Relaxed surfaces of ThAl4C4 (P-3m1)

Miller indices refer to the conventional cell with roughly a = 3.4 Å, c = 11.4 Å. A slab's termination, or an adsorbate's site, needn't be the most stable one. Unless it was free, the lattice is the bulk crystal's, which may come from another functional.

A (0001) slab (4 Al, 4 C and 1 Th atoms), relaxed in r2SCAN:
9
Lattice="3.4737 0 0 -1.7368 3.0083 0 0 0 25.1842" pbc="T T F"
Al 1.737 1.003 7.929
C 0 2.006 8.089
Al 0 2.006 10.052
C 1.737 1.003 10.976
Th 0 0 12.592
C 0 2.006 14.209
Al 1.737 1.003 15.132
C 1.737 1.003 17.095
Al 0 2.006 17.255

A (01-11) slab (16 Al, 16 C and 4 Th atoms), relaxed in r2SCAN:
36
Lattice="3.4737 0 0 -1.7368 11.756 0 0 0 26.9236" pbc="T T F"
Al 1.737 8.839 8.209
C 1.737 6.988 8.509
C 0 9.956 8.554
Th 0 0.068 8.857
Al 1.737 5.143 9.084
Al 0 7.032 9.43
C 1.737 1.686 9.679
C 0 4.778 9.895
Al 0 2.881 10.367
Al 0 9.631 10.718
C 0 7.754 11.294
C 1.737 10.764 11.315
Al 0 5.668 11.775
Th 1.737 0.748 11.974
Al 1.737 7.687 12.293
C 0 2.592 12.571
C 1.737 5.587 12.775
Al 1.737 3.708 13.236
Al 1.737 10.358 13.687
C 1.737 8.478 14.148
C 0 11.473 14.353
Al 1.737 6.378 14.631
Th 0 1.561 14.95
Al 0 8.398 15.149
C 1.737 3.301 15.609
C 0 6.311 15.629
Al 0 4.435 16.206
Al 0 11.184 16.557
C 0 9.287 17.028
C 0 0.623 17.245
Al 0 7.033 17.493
Al 1.737 8.922 17.84
Th 1.737 2.241 18.066
C 0 4.11 18.369
C 1.737 7.078 18.415
Al 1.737 5.226 18.715
